Relaxed structures from a DFT study of these cases:
- a 2-atom In cluster on hydroxylated α-Al2O3(0001), with 15.3 bridging OH per nm²
- a single In adatom on hydroxylated α-Al2O3(0001), with 15.3 bridging OH per nm²
- a 3-atom In cluster on hydroxylated α-Al2O3(0001), with 15.3 bridging OH per nm²
- a 4-atom In cluster on hydroxylated α-Al2O3(0001), with 15.3 bridging OH per nm²
- a 5-atom In cluster on hydroxylated α-Al2O3(0001), with 15.3 bridging OH per nm²
- a 6-atom In cluster on hydroxylated α-Al2O3(0001), with 15.3 bridging OH per nm²

They can include metastable forms and reference structures, such as a clean host or a free molecule. Learned potentials proposed many of the starting structures, and made any amorphous part.

A slab (Al49H21In4O84), relaxed in r2SCAN+rVV10 with the first 35 atoms held:
158
Lattice="12.5758 0 0 -6.2879 10.891 0 0 0 26" pbc="T T F"
Al 0.001 0 2
Al 8.085 1.556 2
Al 3.594 3.112 2
Al -0.897 4.668 2
Al 7.187 6.224 2
Al 2.696 7.78 2
Al -1.796 9.336 2
O 11.002 0.59 2.137
O 1.299 1.069 2.137
O 3.871 1.453 2.137
O 6.511 2.146 2.137
O 9.383 2.625 2.137
O -0.621 3.009 2.137
O 2.019 3.702 2.137
O 4.892 4.181 2.137
O 7.464 4.565 2.137
O -2.472 5.258 2.137
O 0.401 5.737 2.137
O 2.972 6.121 2.137
O 5.612 6.814 2.137
O -4.091 7.293 2.137
O -1.519 7.677 2.137
O 1.121 8.369 2.137
O 3.994 8.848 2.137
O 6.565 9.233 2.137
O -3.37 9.925 2.137
O -0.498 10.404 2.137
O 2.074 10.788 2.137
Al 5.39 1.038 3.002
Al 0.899 2.594 3.002
Al 8.984 4.149 3.002
Al 4.492 5.705 3.002
Al 0.001 7.261 3.002
Al -4.49 8.817 3.002
Al 3.594 10.373 3.002
Al 2.697 0.519 3.281
Al 10.78 2.078 3.279
Al 6.288 3.632 3.281
Al 1.797 5.186 3.281
Al -2.695 6.743 3.283
Al 5.391 8.296 3.281
Al 0.897 9.853 3.281
O 4.278 0.064 4.28
O 6.793 0.558 4.281
O 9.596 0.931 4.279
O -0.217 1.621 4.279
O 2.299 2.115 4.275
O 5.11 2.485 4.278
O 7.87 3.179 4.279
O 10.381 3.672 4.278
O 0.616 4.045 4.274
O 3.379 4.731 4.277
O 5.891 5.228 4.277
O 8.696 5.601 4.281
O -1.114 6.29 4.279
O 1.398 6.784 4.277
O 4.206 7.157 4.279
O 6.969 7.847 4.284
O -3.094 8.339 4.279
O -0.283 8.712 4.279
O 2.48 9.4 4.281
O 4.99 9.895 4.282
O -4.777 10.266 4.278
Al 0.003 0.001 5.144
Al 8.086 1.561 5.142
Al 2.692 7.775 5.147
Al 3.599 3.108 5.151
Al -0.895 4.671 5.152
Al 7.185 6.223 5.16
Al -1.796 9.333 5.155
Al 5.392 1.035 5.615
Al 0.905 2.597 5.605
Al 8.98 4.159 5.613
Al 4.489 5.698 5.612
Al -0.006 7.26 5.616
Al -4.496 8.816 5.616
Al 3.592 10.368 5.6
O -0.614 3.246 6.449
O 8.371 0.102 6.477
O 11.176 0.491 6.472
O 1.118 0.961 6.455
O 3.874 1.671 6.462
O 6.708 2.033 6.469
O 9.201 2.517 6.463
O 2.207 3.581 6.462
O 4.709 4.067 6.457
O 7.462 4.783 6.475
O -2.288 5.153 6.464
O 0.216 5.63 6.466
O 2.961 6.332 6.457
O 5.793 6.701 6.463
O 8.291 7.188 6.473
O -1.524 7.902 6.466
O 1.304 8.258 6.473
O 3.795 8.741 6.476
O 6.55 9.463 6.471
O -3.19 9.813 6.468
O -0.682 10.296 6.467
Al 2.704 0.515 7.396
Al 10.808 2.127 7.367
Al 6.288 3.628 7.4
Al 1.795 5.158 7.403
Al -2.7 6.745 7.402
Al 5.382 8.291 7.381
Al 0.891 9.845 7.403
Al 0.002 0.038 7.703
Al 8.085 1.548 7.698
Al 3.581 3.12 7.72
Al -0.916 4.709 7.731
Al 7.157 6.25 7.741
Al 2.654 7.736 7.71
Al -1.82 9.353 7.728
H 10.082 0.271 8.517
O 6.963 0.439 8.586
O 9.652 1.139 8.613
O -0.413 1.555 8.596
O 2.447 1.994 8.599
O 5.123 2.66 8.573
O 7.717 3.069 8.639
O 10.509 3.575 8.566
H 8.463 3.7 8.626
O 0.613 4.194 8.566
O 3.169 4.636 8.616
O 6.031 5.107 8.59
O 8.698 5.777 8.574
O -1.327 6.218 8.629
O 1.522 6.639 8.589
O 4.212 7.338 8.552
O 6.731 7.79 8.619
O -2.953 8.23 8.605
O -0.276 8.888 8.576
O 5.057 9.852 8.585
O -4.781 10.431 8.572
O -2.221 10.874 8.624
H 4.809 0.609 8.663
H 0.33 2.179 8.663
H 3.921 5.248 8.651
H -0.578 6.837 8.669
H 7.484 8.403 8.664
O 2.273 9.251 8.673
H 3.136 9.683 8.683
H 7.192 0.282 9.516
H 2.801 1.741 9.455
H 5.229 2.951 9.49
H -1.822 3.311 9.459
H 0.787 4.415 9.482
H 6.248 4.88 9.505
H 8.865 5.97 9.496
H 1.791 6.462 9.495
H 4.404 7.413 9.487
H -2.606 7.963 9.46
H -0.153 9.123 9.5
H 5.327 9.628 9.483
H -4.622 10.675 9.484
In 9.708 1.093 10.963
In 7.226 2.892 11.236
In 2.104 9.111 11.358
In 8.458 0.776 13.329

A slab (Al49H21In4O84), relaxed in PBEsol with the first 35 atoms held:
158
Lattice="12.5758 0 0 -6.2879 10.891 0 0 0 26" pbc="T T F"
Al 0.001 0 2
Al 8.085 1.556 2
Al 3.594 3.112 2
Al -0.897 4.668 2
Al 7.187 6.224 2
Al 2.696 7.78 2
Al -1.796 9.336 2
O 11.002 0.59 2.137
O 1.299 1.069 2.137
O 3.871 1.453 2.137
O 6.511 2.146 2.137
O 9.383 2.625 2.137
O -0.621 3.009 2.137
O 2.019 3.702 2.137
O 4.892 4.181 2.137
O 7.464 4.565 2.137
O -2.472 5.258 2.137
O 0.401 5.737 2.137
O 2.972 6.121 2.137
O 5.612 6.814 2.137
O -4.091 7.293 2.137
O -1.519 7.677 2.137
O 1.121 8.369 2.137
O 3.994 8.848 2.137
O 6.565 9.233 2.137
O -3.37 9.925 2.137
O -0.498 10.404 2.137
O 2.074 10.788 2.137
Al 5.39 1.038 3.002
Al 0.899 2.594 3.002
Al 8.984 4.149 3.002
Al 4.492 5.705 3.002
Al 0.001 7.261 3.002
Al -4.49 8.817 3.002
Al 3.594 10.373 3.002
Al 2.695 0.521 3.293
Al 10.78 2.075 3.294
Al 6.288 3.631 3.294
Al 1.798 5.185 3.293
Al -2.696 6.741 3.292
Al 5.392 8.299 3.292
Al 0.9 9.856 3.291
O 4.275 0.067 4.289
O 6.788 0.553 4.29
O 9.599 0.933 4.289
O -0.216 1.627 4.291
O 2.297 2.115 4.288
O 5.108 2.486 4.289
O 7.867 3.178 4.291
O 10.378 3.669 4.289
O 0.617 4.049 4.291
O 3.376 4.735 4.291
O 5.888 5.224 4.287
O 8.701 5.599 4.289
O -1.115 6.29 4.292
O 1.397 6.78 4.288
O 4.211 7.156 4.285
O 6.969 7.848 4.288
O -3.094 8.334 4.287
O -0.283 8.709 4.291
O 2.48 9.403 4.288
O 4.993 9.896 4.287
O -4.771 10.269 4.287
Al 2.7 7.778 5.15
Al 0.006 0.005 5.17
Al 8.085 1.556 5.169
Al 3.594 3.11 5.17
Al -0.901 4.664 5.163
Al 7.185 6.222 5.165
Al -1.801 9.333 5.157
Al 5.385 1.037 5.626
Al 0.897 2.597 5.63
Al 8.975 4.145 5.629
Al 4.492 5.7 5.625
Al -0.003 7.262 5.616
Al -4.498 8.822 5.621
Al 3.603 10.38 5.621
O 8.366 0.116 6.482
O 11.191 0.485 6.487
O 1.119 0.967 6.486
O 3.869 1.673 6.487
O 6.697 2.027 6.484
O 9.196 2.515 6.492
O -0.627 3.241 6.48
O 2.203 3.594 6.491
O 4.707 4.07 6.483
O 7.456 4.786 6.484
O -2.291 5.148 6.493
O 0.21 5.648 6.503
O 2.971 6.344 6.479
O 5.794 6.703 6.483
O 8.285 7.184 6.473
O -1.534 7.88 6.489
O 1.322 8.261 6.479
O 3.827 8.745 6.477
O 6.569 9.466 6.481
O -3.182 9.815 6.478
O -0.682 10.279 6.48
Al 2.702 0.517 7.424
Al 10.779 2.078 7.428
Al 6.288 3.621 7.419
Al 1.799 5.187 7.432
Al -2.751 6.727 7.403
Al 5.421 8.308 7.426
Al 0.911 9.855 7.379
Al -0.914 4.687 7.745
Al 2.754 7.795 7.716
Al -1.821 9.342 7.733
Al -0.016 0.034 7.759
Al 8.056 1.568 7.764
Al 3.571 3.139 7.759
Al 7.139 6.237 7.757
O -0.238 8.75 8.549
O 6.895 0.41 8.594
O 9.603 1.08 8.597
O 2.445 1.995 8.641
O 5.112 2.635 8.598
O -2.056 3.574 8.643
O 0.623 4.233 8.603
O 3.172 4.683 8.645
O 6.013 5.101 8.639
O 8.682 5.752 8.602
H -0.801 7.044 8.576
H 0.787 7.272 8.63
O 4.257 7.308 8.588
O 6.781 7.779 8.649
O -2.974 8.228 8.605
O 5.126 9.791 8.627
H 3.056 9.984 8.643
O -4.758 10.427 8.599
H 4.858 0.599 8.667
O -0.42 1.56 8.657
H 0.339 2.19 8.687
O 7.652 3.092 8.664
H 8.419 3.714 8.692
H 3.943 5.299 8.676
O -1.347 6.228 8.683
O 1.6 6.715 8.666
H 7.552 8.395 8.657
O 2.31 9.327 8.652
O -2.188 10.854 8.666
H 7.099 0.204 9.53
H 9.761 1.287 9.53
H 2.827 1.726 9.492
H 5.287 2.891 9.515
H -1.673 3.297 9.493
H 0.752 4.481 9.543
H 6.411 4.816 9.477
H 8.851 6.015 9.521
H 4.34 7.519 9.534
H -2.77 8.039 9.543
H -0.036 8.916 9.508
H 5.463 9.504 9.492
H -4.596 10.678 9.519
In 1.876 6.334 11.083
In 2.007 9.244 11.217
In -1.07 6.362 11.251
In -1.046 9.411 11.677

A slab (Al49H21In4O84), relaxed in rev-vdW-DF2 with the first 35 atoms held:
158
Lattice="12.5758 0 0 -6.2879 10.891 0 0 0 26" pbc="T T F"
Al 0.001 0 2
Al 8.085 1.556 2
Al 3.594 3.112 2
Al -0.897 4.668 2
Al 7.187 6.224 2
Al 2.696 7.78 2
Al -1.796 9.336 2
O 11.002 0.59 2.137
O 1.299 1.069 2.137
O 3.871 1.453 2.137
O 6.511 2.146 2.137
O 9.383 2.625 2.137
O -0.621 3.009 2.137
O 2.019 3.702 2.137
O 4.892 4.181 2.137
O 7.464 4.565 2.137
O -2.472 5.258 2.137
O 0.401 5.737 2.137
O 2.972 6.121 2.137
O 5.612 6.814 2.137
O -4.091 7.293 2.137
O -1.519 7.677 2.137
O 1.121 8.369 2.137
O 3.994 8.848 2.137
O 6.565 9.233 2.137
O -3.37 9.925 2.137
O -0.498 10.404 2.137
O 2.074 10.788 2.137
Al 5.39 1.038 3.002
Al 0.899 2.594 3.002
Al 8.984 4.149 3.002
Al 4.492 5.705 3.002
Al 0.001 7.261 3.002
Al -4.49 8.817 3.002
Al 3.594 10.373 3.002
Al 2.695 0.521 3.301
Al 10.78 2.075 3.302
Al 6.288 3.631 3.302
Al 1.798 5.185 3.301
Al -2.696 6.741 3.3
Al 5.392 8.299 3.3
Al 0.9 9.856 3.299
O 4.275 0.066 4.299
O 6.789 0.554 4.299
O 9.599 0.934 4.299
O -0.216 1.626 4.301
O 2.298 2.115 4.298
O 5.107 2.488 4.299
O 7.866 3.177 4.3
O 10.38 3.669 4.298
O 0.616 4.051 4.302
O 3.375 4.734 4.301
O 5.89 5.224 4.296
O 8.701 5.601 4.299
O -1.116 6.289 4.302
O 1.398 6.78 4.299
O 4.21 7.157 4.296
O 6.968 7.847 4.297
O -3.092 8.334 4.296
O -0.283 8.71 4.301
O 2.479 9.402 4.298
O 4.995 9.896 4.297
O -4.772 10.271 4.297
Al 0.006 0.005 5.184
Al 8.086 1.556 5.182
Al 3.594 3.11 5.185
Al -0.901 4.664 5.178
Al 7.185 6.222 5.179
Al 2.699 7.778 5.167
Al -1.801 9.334 5.171
Al 5.386 1.038 5.642
Al 0.898 2.597 5.647
Al 8.975 4.145 5.645
Al 4.492 5.701 5.642
Al -0.002 7.262 5.633
Al -4.497 8.822 5.637
Al 3.604 10.38 5.637
O 8.366 0.115 6.501
O 11.19 0.487 6.507
O 1.12 0.967 6.508
O 3.87 1.67 6.509
O 6.696 2.031 6.502
O 9.198 2.516 6.51
O -0.626 3.24 6.503
O 2.202 3.596 6.51
O 4.708 4.07 6.505
O 7.455 4.784 6.505
O -2.293 5.149 6.511
O 0.212 5.649 6.526
O 2.972 6.343 6.503
O 5.794 6.705 6.501
O 8.287 7.184 6.492
O -1.531 7.88 6.51
O 1.318 8.262 6.503
O 3.826 8.746 6.499
O 6.569 9.463 6.502
O -3.182 9.818 6.497
O -0.68 10.281 6.501
Al 6.288 3.621 7.446
Al -2.748 6.727 7.429
Al 5.42 8.308 7.449
Al 0.913 9.856 7.406
Al 2.702 0.516 7.452
Al 10.78 2.078 7.454
Al 1.8 5.188 7.458
Al 2.752 7.795 7.747
Al -0.015 0.033 7.785
Al 8.059 1.571 7.786
Al 3.571 3.137 7.785
Al -0.916 4.687 7.772
Al 7.139 6.237 7.781
Al -1.819 9.342 7.756
O 6.899 0.418 8.623
O 9.602 1.084 8.628
O 5.111 2.636 8.63
O 0.622 4.234 8.63
O 8.681 5.754 8.631
H -0.792 7.018 8.634
O 4.258 7.311 8.616
O -2.974 8.231 8.629
O -0.241 8.766 8.591
O -4.759 10.429 8.632
H 4.855 0.598 8.707
O -0.419 1.558 8.688
O 2.441 2 8.67
H 0.339 2.184 8.73
O 7.654 3.091 8.694
O -2.059 3.576 8.671
H 8.417 3.711 8.736
O 3.173 4.678 8.676
O 6.008 5.107 8.666
H 3.94 5.293 8.716
O -1.355 6.219 8.714
O 1.608 6.713 8.709
H 0.798 7.264 8.686
O 6.781 7.777 8.679
H 7.548 8.393 8.699
O 2.309 9.327 8.681
O 5.125 9.794 8.655
H 3.056 9.977 8.676
O -2.186 10.852 8.698
H 2.786 1.756 9.544
H -1.709 3.317 9.54
H 6.368 4.849 9.53
H -0.06 8.954 9.544
H 5.433 9.532 9.537
H 7.101 0.237 9.562
H 9.757 1.285 9.563
H 5.284 2.871 9.553
H 0.76 4.457 9.571
H 8.834 6.005 9.556
H 4.366 7.508 9.561
H -2.798 8.056 9.572
H -4.603 10.664 9.558
In 1.893 6.333 11.194
In 2.03 9.309 11.327
In -1.124 6.375 11.371
In -1.114 9.52 11.748

A slab (Al49H21In4O84), relaxed in PBEsol with the first 35 atoms held:
158
Lattice="12.5758 0 0 -6.2879 10.891 0 0 0 26" pbc="T T F"
Al 0.001 0 2
Al 8.085 1.556 2
Al 3.594 3.112 2
Al -0.897 4.668 2
Al 7.187 6.224 2
Al 2.696 7.78 2
Al -1.796 9.336 2
O 11.002 0.59 2.137
O 1.299 1.069 2.137
O 3.871 1.453 2.137
O 6.511 2.146 2.137
O 9.383 2.625 2.137
O -0.621 3.009 2.137
O 2.019 3.702 2.137
O 4.892 4.181 2.137
O 7.464 4.565 2.137
O -2.472 5.258 2.137
O 0.401 5.737 2.137
O 2.972 6.121 2.137
O 5.612 6.814 2.137
O -4.091 7.293 2.137
O -1.519 7.677 2.137
O 1.121 8.369 2.137
O 3.994 8.848 2.137
O 6.565 9.233 2.137
O -3.37 9.925 2.137
O -0.498 10.404 2.137
O 2.074 10.788 2.137
Al 5.39 1.038 3.002
Al 0.899 2.594 3.002
Al 8.984 4.149 3.002
Al 4.492 5.705 3.002
Al 0.001 7.261 3.002
Al -4.49 8.817 3.002
Al 3.594 10.373 3.002
Al 2.697 0.519 3.293
Al 10.78 2.078 3.291
Al 6.289 3.632 3.293
Al 1.797 5.186 3.292
Al -2.695 6.743 3.295
Al 5.391 8.296 3.293
Al 0.897 9.853 3.293
O 4.277 0.065 4.29
O 6.792 0.555 4.291
O 9.599 0.931 4.288
O -0.218 1.624 4.288
O 2.298 2.112 4.284
O 5.113 2.485 4.287
O 7.868 3.182 4.289
O 10.38 3.67 4.288
O 0.618 4.045 4.284
O 3.377 4.733 4.288
O 5.89 5.226 4.288
O 8.699 5.602 4.292
O -1.115 6.293 4.29
O 1.396 6.781 4.287
O 4.209 7.157 4.29
O 6.966 7.849 4.295
O -3.096 8.336 4.289
O -0.281 8.712 4.29
O 2.479 9.402 4.29
O 4.989 9.892 4.292
O -4.774 10.266 4.288
Al 0.003 0.002 5.155
Al 8.087 1.56 5.156
Al 3.6 3.107 5.164
Al -0.896 4.671 5.166
Al 7.185 6.223 5.175
Al 2.693 7.775 5.159
Al -1.796 9.332 5.168
Al 5.394 1.035 5.629
Al 0.904 2.597 5.616
Al 8.979 4.159 5.627
Al 4.489 5.697 5.625
Al -0.007 7.26 5.629
Al -4.497 8.816 5.629
Al 3.591 10.368 5.614
O 8.367 0.1 6.493
O 11.177 0.492 6.489
O 1.121 0.961 6.47
O 3.873 1.671 6.478
O 6.71 2.034 6.488
O 9.201 2.515 6.48
O -0.613 3.249 6.467
O 2.208 3.579 6.481
O 4.711 4.065 6.476
O 7.46 4.785 6.495
O -2.288 5.154 6.484
O 0.217 5.629 6.486
O 2.959 6.331 6.475
O 5.792 6.701 6.483
O 8.289 7.189 6.493
O -1.525 7.902 6.483
O 1.304 8.258 6.492
O 3.795 8.74 6.494
O 6.547 9.465 6.49
O -3.19 9.812 6.488
O -0.681 10.294 6.487
Al 2.705 0.514 7.415
Al 10.809 2.129 7.391
Al 6.289 3.627 7.425
Al 1.796 5.154 7.426
Al -2.701 6.746 7.424
Al 5.38 8.291 7.404
Al 0.892 9.845 7.431
Al 0.002 0.045 7.726
Al 8.087 1.543 7.726
Al 3.581 3.12 7.749
Al 2.651 7.732 7.734
Al -0.917 4.711 7.76
Al 7.153 6.252 7.773
Al -1.819 9.354 7.757
H 10.115 0.254 8.558
O 6.953 0.437 8.619
O 9.661 1.131 8.642
O -0.407 1.565 8.627
O 2.441 1.988 8.634
O 5.127 2.644 8.603
O 10.494 3.576 8.596
H 8.491 3.711 8.648
O 0.616 4.174 8.595
O 3.172 4.643 8.648
O 6.019 5.105 8.624
O 8.7 5.765 8.603
O 1.506 6.636 8.621
O 4.213 7.322 8.581
O -2.959 8.228 8.642
O -0.271 8.871 8.606
O 5.029 9.864 8.611
O -4.783 10.413 8.6
H 4.825 0.628 8.676
H 0.346 2.204 8.68
O 7.728 3.074 8.669
H 3.941 5.261 8.665
O -1.323 6.229 8.663
H -0.56 6.856 8.681
O 6.729 7.804 8.651
H 7.492 8.431 8.685
O 2.286 9.252 8.707
H 3.174 9.673 8.696
O -2.219 10.883 8.657
H 2.852 1.7 9.466
H 5.252 2.951 9.529
H -1.827 3.28 9.489
H 0.795 4.425 9.512
H 6.254 4.846 9.543
H 8.869 5.988 9.529
H 1.812 6.453 9.526
H 4.393 7.44 9.525
H -2.557 7.924 9.473
H -0.131 9.118 9.537
H 5.308 9.636 9.517
H -4.621 10.697 9.511
H 7.207 0.285 9.56
In 9.654 1.103 10.992
In 7.186 2.897 11.224
In 2.042 9.134 11.361
In 8.37 0.783 13.339

A slab (Al49H21In4O84), relaxed in rev-vdW-DF2 with the first 35 atoms held:
158
Lattice="12.5758 0 0 -6.2879 10.891 0 0 0 26" pbc="T T F"
Al 0.001 0 2
Al 8.085 1.556 2
Al 3.594 3.112 2
Al -0.897 4.668 2
Al 7.187 6.224 2
Al 2.696 7.78 2
Al -1.796 9.336 2
O 11.002 0.59 2.137
O 1.299 1.069 2.137
O 3.871 1.453 2.137
O 6.511 2.146 2.137
O 9.383 2.625 2.137
O -0.621 3.009 2.137
O 2.019 3.702 2.137
O 4.892 4.181 2.137
O 7.464 4.565 2.137
O -2.472 5.258 2.137
O 0.401 5.737 2.137
O 2.972 6.121 2.137
O 5.612 6.814 2.137
O -4.091 7.293 2.137
O -1.519 7.677 2.137
O 1.121 8.369 2.137
O 3.994 8.848 2.137
O 6.565 9.233 2.137
O -3.37 9.925 2.137
O -0.498 10.404 2.137
O 2.074 10.788 2.137
Al 5.39 1.038 3.002
Al 0.899 2.594 3.002
Al 8.984 4.149 3.002
Al 4.492 5.705 3.002
Al 0.001 7.261 3.002
Al -4.49 8.817 3.002
Al 3.594 10.373 3.002
Al 2.697 0.519 3.301
Al 10.78 2.078 3.299
Al 6.288 3.632 3.301
Al 1.797 5.186 3.3
Al -2.695 6.743 3.303
Al 5.391 8.296 3.301
Al 0.897 9.853 3.301
O 4.275 0.065 4.3
O 6.794 0.555 4.301
O 9.598 0.932 4.299
O -0.219 1.622 4.299
O 2.299 2.112 4.294
O 5.112 2.486 4.297
O 7.867 3.18 4.299
O 10.382 3.67 4.297
O 0.618 4.046 4.294
O 3.376 4.732 4.298
O 5.891 5.225 4.297
O 8.698 5.603 4.301
O -1.116 6.291 4.299
O 1.398 6.781 4.297
O 4.208 7.158 4.299
O 6.966 7.848 4.303
O -3.094 8.336 4.299
O -0.281 8.713 4.3
O 2.477 9.401 4.301
O 4.99 9.892 4.302
O -4.775 10.268 4.298
Al 0.002 0.002 5.171
Al 8.086 1.561 5.172
Al 3.599 3.107 5.178
Al -0.895 4.67 5.18
Al 7.185 6.223 5.187
Al 2.692 7.775 5.174
Al -1.796 9.333 5.183
Al 5.393 1.035 5.645
Al 0.904 2.596 5.633
Al 8.98 4.159 5.643
Al 4.489 5.697 5.641
Al -0.007 7.26 5.645
Al -4.497 8.816 5.645
Al 3.591 10.369 5.631
O 8.368 0.099 6.518
O 11.175 0.492 6.511
O 1.121 0.961 6.493
O 3.872 1.669 6.5
O 6.708 2.034 6.508
O 9.202 2.517 6.502
O -0.615 3.245 6.488
O 2.207 3.582 6.501
O 4.712 4.066 6.496
O 7.46 4.783 6.513
O -2.288 5.155 6.503
O 0.219 5.63 6.506
O 2.96 6.329 6.496
O 5.792 6.704 6.5
O 8.292 7.189 6.512
O -1.526 7.9 6.505
O 1.302 8.258 6.512
O 3.797 8.741 6.516
O 6.548 9.462 6.511
O -3.191 9.815 6.508
O -0.679 10.295 6.507
Al 2.705 0.515 7.444
Al 10.806 2.127 7.421
Al 6.29 3.627 7.449
Al 5.381 8.291 7.429
Al 1.796 5.155 7.451
Al -2.7 6.745 7.45
Al 0.892 9.844 7.455
Al 0.002 0.042 7.754
Al 8.086 1.547 7.756
Al 3.582 3.121 7.773
Al -0.916 4.711 7.785
Al 7.155 6.251 7.794
Al 2.653 7.734 7.761
Al -1.82 9.354 7.782
H 10.094 0.26 8.61
O 5.126 2.645 8.632
O 10.498 3.581 8.627
O 0.616 4.179 8.626
O 6.017 5.11 8.65
O 8.699 5.765 8.633
O 4.214 7.323 8.61
O -0.274 8.872 8.636
O 5.043 9.857 8.649
O -4.781 10.417 8.632
O 6.952 0.439 8.652
H 4.826 0.622 8.72
O 9.652 1.139 8.68
O -0.406 1.562 8.657
O 2.437 1.995 8.661
H 0.346 2.194 8.719
O 7.722 3.077 8.699
H 8.483 3.71 8.684
O 3.176 4.642 8.678
H 3.939 5.26 8.707
O -1.322 6.226 8.693
O 1.509 6.639 8.65
H -0.563 6.852 8.725
O 6.734 7.798 8.681
O -2.964 8.233 8.668
H 7.496 8.42 8.726
O 2.278 9.249 8.739
H 3.156 9.68 8.745
O -2.215 10.881 8.688
H 2.807 1.734 9.52
H -1.83 3.307 9.528
H 0.789 4.413 9.55
H -2.602 7.957 9.525
H 7.199 0.283 9.589
H 5.235 2.942 9.558
H 6.249 4.88 9.573
H 8.865 5.971 9.564
H 1.794 6.456 9.562
H 4.403 7.426 9.554
H -0.148 9.113 9.569
H 5.328 9.632 9.555
H -4.624 10.677 9.551
In 9.731 1.112 11.094
In 7.218 2.945 11.348
In 2.065 9.091 11.474
In 8.486 0.798 13.509

A slab (Al49H21In5O84, net moment 1 μB), relaxed in r2SCAN+rVV10 with the first 35 atoms held:
159
Lattice="12.5758 0 0 -6.2879 10.891 0 0 0 26" pbc="T T F"
Al 0.001 0 2
Al 8.085 1.556 2
Al 3.594 3.112 2
Al -0.897 4.668 2
Al 7.187 6.224 2
Al 2.696 7.78 2
Al -1.796 9.336 2
O 11.002 0.59 2.137
O 1.299 1.069 2.137
O 3.871 1.453 2.137
O 6.511 2.146 2.137
O 9.383 2.625 2.137
O -0.621 3.009 2.137
O 2.019 3.702 2.137
O 4.892 4.181 2.137
O 7.464 4.565 2.137
O -2.472 5.258 2.137
O 0.401 5.737 2.137
O 2.972 6.121 2.137
O 5.612 6.814 2.137
O -4.091 7.293 2.137
O -1.519 7.677 2.137
O 1.121 8.369 2.137
O 3.994 8.848 2.137
O 6.565 9.233 2.137
O -3.37 9.925 2.137
O -0.498 10.404 2.137
O 2.074 10.788 2.137
Al 5.39 1.038 3.002
Al 0.899 2.594 3.002
Al 8.984 4.149 3.002
Al 4.492 5.705 3.002
Al 0.001 7.261 3.002
Al -4.49 8.817 3.002
Al 3.594 10.373 3.002
Al 2.696 0.518 3.278
Al 10.78 2.074 3.278
Al 6.29 3.631 3.278
Al 1.798 5.188 3.278
Al -2.695 6.743 3.277
Al 5.39 8.299 3.28
Al 0.899 9.854 3.279
O 4.276 0.065 4.279
O 6.79 0.559 4.276
O 9.598 0.933 4.278
O -0.214 1.619 4.279
O 2.298 2.117 4.279
O 5.107 2.489 4.278
O 7.87 3.176 4.278
O 10.383 3.673 4.274
O 0.618 4.044 4.278
O 3.377 4.731 4.282
O 5.889 5.227 4.277
O 8.699 5.6 4.278
O -1.115 6.289 4.276
O 1.401 6.784 4.278
O 4.204 7.154 4.281
O 6.97 7.844 4.279
O -3.091 8.339 4.278
O -0.287 8.711 4.28
O 2.48 9.399 4.279
O 4.992 9.895 4.278
O -4.776 10.269 4.278
Al 3.598 3.109 5.149
Al -0.897 4.667 5.14
Al 8.087 1.554 5.154
Al 7.186 6.222 5.154
Al 2.694 7.781 5.157
Al -1.798 9.335 5.157
Al -6.287 10.889 5.155
Al 5.393 1.034 5.611
Al 0.9 2.592 5.61
Al 8.98 4.151 5.609
Al 4.49 5.707 5.609
Al -0.004 7.267 5.607
Al -4.495 8.816 5.611
Al 3.591 10.372 5.613
O 8.362 0.119 6.464
O 11.188 0.477 6.472
O 1.115 0.967 6.472
O 3.87 1.672 6.462
O 6.698 2.031 6.465
O 9.199 2.522 6.464
O -0.624 3.227 6.452
O 2.21 3.59 6.479
O 4.703 4.075 6.471
O 7.462 4.787 6.462
O -2.289 5.15 6.471
O 0.21 5.632 6.451
O 2.972 6.334 6.478
O 5.793 6.701 6.467
O 8.295 7.186 6.464
O -1.522 7.893 6.473
O 1.307 8.257 6.465
O 3.808 8.741 6.47
O 6.566 9.457 6.467
O -3.187 9.811 6.468
O -0.683 10.296 6.47
Al 2.697 0.511 7.392
Al 10.775 2.07 7.389
Al 6.297 3.628 7.391
Al 1.788 5.188 7.385
Al -2.708 6.743 7.398
Al 5.392 8.296 7.399
Al 0.903 9.852 7.4
Al 12.556 0.015 7.727
Al 8.068 1.572 7.725
Al 3.59 3.112 7.712
Al -0.911 4.677 7.692
Al 7.162 6.241 7.726
Al 2.676 7.799 7.732
Al -1.816 9.351 7.731
O 0.635 4.207 8.53
O 6.939 0.445 8.611
O 9.611 1.106 8.563
O -0.41 1.548 8.635
O 2.464 2.008 8.629
O 5.13 2.645 8.557
O 7.671 3.103 8.617
O -2.026 3.562 8.606
H 8.408 3.736 8.623
O 6.029 5.111 8.596
H 3.959 5.282 8.603
O 8.707 5.771 8.57
O -1.288 6.205 8.636
O 1.525 6.667 8.572
H -0.545 6.84 8.6
O 4.214 7.318 8.579
O 6.761 7.763 8.624
O -2.957 8.224 8.591
O -0.276 8.874 8.573
O 2.271 9.316 8.632
O 5.138 9.781 8.61
O -4.767 10.445 8.576
O -2.218 10.876 8.627
H 4.83 0.592 8.652
H 0.35 2.157 8.652
O 3.208 4.655 8.66
H 7.514 8.377 8.657
H 3.022 9.933 8.671
H 2.854 1.662 9.438
H -1.563 3.281 9.41
H 7.31 0.182 9.458
H 9.751 1.32 9.493
H 5.343 2.829 9.477
H 0.745 4.448 9.46
H 6.341 4.86 9.472
H 8.819 5.99 9.503
H 1.673 6.479 9.503
H 4.376 7.577 9.487
H -2.704 8.008 9.495
H -0.12 9.109 9.489
H 5.496 9.522 9.463
H -4.621 10.69 9.492
In 3.42 4.244 11.13
In -1.417 5.999 11.247
In 9.422 3.631 11.539
In -0.886 1.687 11.623
In 0.58 4.084 11.981
